Relaxed structures from a DFT study of rutile TiO2; (110) film at 0% biaxial strain

They can include metastable forms, forms that only their symmetry keeps from distorting, and reference structures, such as a clean host or a free molecule. Many lattices were held, and may come from another functional. Learned potentials proposed many of the starting structures, and made any amorphous part.

A crystal, started in the rutile structure (TiO2), relaxed in PBEsol while clamped as a (110) film:
{"group": "I2_12_12_1", "cell": {"a": 6.496, "b": 6.496, "c": 11.757}, "sites": [["O", "4b", 0.25, 0.1949, 0], ["O", "4b", 0.25, 0.1959, 0.5], ["O", "8d", 0.0542, 0.4999, 0.6248], ["O", "8d", 0.0549, 0.4999, 0.3749], ["O", "8d", 0.2499, 0.1955, 0.7503], ["Ti", "4a", 0.2428, 0.5, 0.75], ["Ti", "4b", 0.25, 0.4926, 0], ["Ti", "8d", 0.2447, 0.0051, 0.375]]}

A crystal, started in the rutile structure (TiO2), relaxed in r2SCAN+rVV10 while clamped as a (110) film:
{"group": "P4_2/mnm", "cell": {"a": 4.584, "c": 2.951}, "sites": [["O", "4f", 0.1956, 0.1956, 0], ["Ti", "2b", 0, 0, 0.5]]}

A crystal, started in the rutile structure (TiO2), relaxed in LDA while clamped as a (110) film:
{"group": "P4_2/mnm", "cell": {"a": 4.552, "c": 2.919}, "sites": [["O", "4f", 0.196, 0.196, 0], ["Ti", "2b", 0, 0, 0.5]]}
